Relaxed crystal structures

CaPt2In7 (I4/mmm), relaxed in r2SCAN:
{"group": "I4/mmm", "cell": {"a": 4.623, "c": 21.673}, "sites": [["Ca", "2a", 0, 0, 0], ["Pt", "4e", 0, 0, 0.175], ["In", "2b", 0, 0, 0.5], ["In", "4d", 0, 0.5, 0.25], ["In", "8g", 0, 0.5, 0.1062]]}

CaPtIn2 (Cmcm), relaxed in r2SCAN:
{"group": "Cmcm", "cell": {"a": 4.426, "b": 10.468, "c": 7.831}, "sites": [["Ca", "4c", 0, 0.0669, 0.25], ["Pt", "4c", 0, 0.783, 0.25], ["In", "8f", 0, 0.3554, 0.0521]]}

Y5Pt2In4 (Pbam), relaxed in r2SCAN:
{"group": "Pbam", "cell": {"a": 18.184, "b": 8.072, "c": 3.658}, "sites": [["Y", "2a", 0, 0, 0], ["Y", "4g", 0.2209, 0.2418, 0], ["Y", "4g", 0.4154, 0.115, 0], ["Pt", "4h", 0.3039, 0.0236, 0.5], ["In", "4h", 0.568, 0.2105, 0.5], ["In", "4h", 0.851, 0.0762, 0.5]]}

Zr5Pt2In4 (Pbam), relaxed in r2SCAN:
{"group": "Pbam", "cell": {"a": 17.491, "b": 7.667, "c": 3.43}, "sites": [["Zr", "2a", 0, 0, 0], ["Zr", "4g", 0.2212, 0.2518, 0], ["Zr", "4g", 0.4245, 0.138, 0], ["Pt", "4h", 0.3057, 0.0426, 0.5], ["In", "4h", 0.5688, 0.2023, 0.5], ["In", "4h", 0.8519, 0.0669, 0.5]]}

Th5Pt2In4 (Pbam), relaxed in r2SCAN:
{"group": "Pbam", "cell": {"a": 18.648, "b": 8.254, "c": 3.82}, "sites": [["Th", "2a", 0, 0, 0], ["Th", "4g", 0.2217, 0.2474, 0], ["Th", "4g", 0.4189, 0.129, 0], ["Pt", "4h", 0.3031, 0.0301, 0.5], ["In", "4h", 0.57, 0.2067, 0.5], ["In", "4h", 0.8521, 0.0647, 0.5]]}

LaPtIn2 (Cmcm), relaxed in r2SCAN:
{"group": "Cmcm", "cell": {"a": 4.588, "b": 10.911, "c": 7.603}, "sites": [["La", "4c", 0, 0.0736, 0.25], ["Pt", "4c", 0, 0.7889, 0.25], ["In", "8f", 0, 0.3583, 0.052]]}

Sc3PtIn2 (P-3m1), relaxed in r2SCAN:
{"group": "P-3m1", "cell": {"a": 4.871, "c": 6.03}, "sites": [["Sc", "1b", 0, 0, 0.5], ["Sc", "2d", "1/3", "2/3", 0.8514], ["Pt", "1a", 0, 0, 0], ["In", "2d", "1/3", "2/3", 0.3376]]}

Sc2PtIn (Fm-3m), relaxed in r2SCAN:
{"group": "Fm-3m", "cell": {"a": 6.819}, "sites": [["Sc", "8c", 0.25, 0.25, 0.25], ["Pt", "4a", 0, 0, 0], ["In", "4b", 0.5, 0.5, 0.5]]}

Sc5Pt2In4 (Pbam), relaxed in r2SCAN:
{"group": "Pbam", "cell": {"a": 17.559, "b": 7.722, "c": 3.374}, "sites": [["Sc", "2a", 0, 0, 0], ["Sc", "4g", 0.2211, 0.2512, 0], ["Sc", "4g", 0.4176, 0.1234, 0], ["Pt", "4h", 0.3053, 0.0371, 0.5], ["In", "4h", 0.5665, 0.2058, 0.5], ["In", "4h", 0.8519, 0.0723, 0.5]]}

Zr5Pt2In4 (Pnma), relaxed in r2SCAN:
{"group": "Pnma", "cell": {"a": 17.36, "b": 7.015, "c": 7.551}, "sites": [["Zr", "4c", 0.0072, 0.25, 0.002], ["Zr", "4c", 0.0865, 0.25, 0.3704], ["Zr", "4c", 0.2117, 0.25, 0.7191], ["Zr", "4c", 0.2694, 0.25, 0.2622], ["Zr", "4c", 0.4314, 0.25, 0.8566], ["Pt", "8d", 0.1939, 0.5398, 0.4514], ["In", "8d", 0.0679, 0.5194, 0.7014], ["In", "8d", 0.1494, -0.0096, 0.0649]]}

Hf5Pt2In4 (Pnma), relaxed in r2SCAN:
{"group": "Pnma", "cell": {"a": 17.227, "b": 6.951, "c": 7.503}, "sites": [["Hf", "4c", 0.0061, 0.25, 0.0026], ["Hf", "4c", 0.0863, 0.25, 0.3689], ["Hf", "4c", 0.2138, 0.25, 0.7135], ["Hf", "4c", 0.2687, 0.25, 0.2615], ["Hf", "4c", 0.4312, 0.25, 0.8569], ["Pt", "8d", 0.1938, 0.5394, 0.4502], ["In", "8d", 0.0671, 0.5167, 0.7011], ["In", "8d", 0.1483, -0.0076, 0.0621]]}

Zr5Pt2In4 (Cmmm), relaxed in r2SCAN:
{"group": "Cmmm", "cell": {"a": 4.333, "b": 33.08, "c": 3.214}, "sites": [["Zr", "2a", 0, 0, 0], ["Zr", "4i", 0, 0.095, 0], ["Zr", "4i", 0, 0.2, 0], ["Pt", "4j", 0, 0.2751, 0.5], ["In", "4j", 0, 0.4529, 0.5], ["In", "4j", 0, 0.3575, 0.5]]}

Zr5Pt2In4 (Pnnm), relaxed in r2SCAN:
{"group": "Pnnm", "cell": {"a": 17.411, "b": 7.569, "c": 7.004}, "sites": [["Zr", "2a", 0, 0, 0], ["Zr", "2b", 0, 0, 0.5], ["Zr", "4g", 0.0839, 0.37, 0], ["Zr", "4g", 0.2175, 0.7142, 0], ["Zr", "4g", 0.274, 0.2673, 0], ["Zr", "4g", 0.4267, 0.8553, 0], ["Pt", "8h", 0.1947, 0.4534, 0.2863], ["In", "8h", 0.0679, 0.7009, 0.2528], ["In", "8h", 0.1488, 0.0641, 0.2423]]}
